Relaxed structures from a DFT study of the gas-phase protolysis MoH2Cp2 + HCOOH → MoH2(HCOO)Cp + CpH

They can include metastable forms and fragments. Learned potentials proposed many of the starting structures.

A free molecule (6 C, 8 H, 1 Mo and 2 O atoms, triplet), relaxed in ωB97X-D3(BJ):
17
pbc="F F F"
Mo 0.371 -0.568 -0.149
C -0.19 1.16 1.34
H -0.229 0.987 2.416
C -1.269 1.016 0.428
H -2.291 0.727 0.676
C -0.768 1.302 -0.879
H -1.339 1.254 -1.807
C 0.605 1.65 -0.769
H 1.264 1.934 -1.587
C 0.968 1.551 0.607
H 1.948 1.768 1.027
H 1.49 -0.807 -1.391
H 1.957 -0.661 0.377
O 0.063 -2.448 0.888
C -0.646 -2.868 -0.07
H -1.077 -3.887 -0.045
O -0.856 -2.109 -1.061

A free molecule (6 C, 8 H, 1 Mo and 2 O atoms, singlet), relaxed in ωB97X-D3(BJ):
17
pbc="F F F"
Mo 0.588 0.147 0.03
C -1.019 -1.178 -0.557
H -0.893 -2.26 -0.578
C -1.518 -0.403 0.543
H -1.763 -0.782 1.534
C -1.596 0.953 0.136
H -1.921 1.784 0.758
C -1.121 1.053 -1.193
H -1.05 1.968 -1.776
C -0.756 -0.258 -1.636
H -0.38 -0.509 -2.627
H 0.34 1.371 1.121
H 1.107 1.345 -1.012
O 2.653 -0.109 0.289
C 2.521 -0.828 1.345
H 3.427 -1.126 1.906
O 1.381 -1.165 1.717
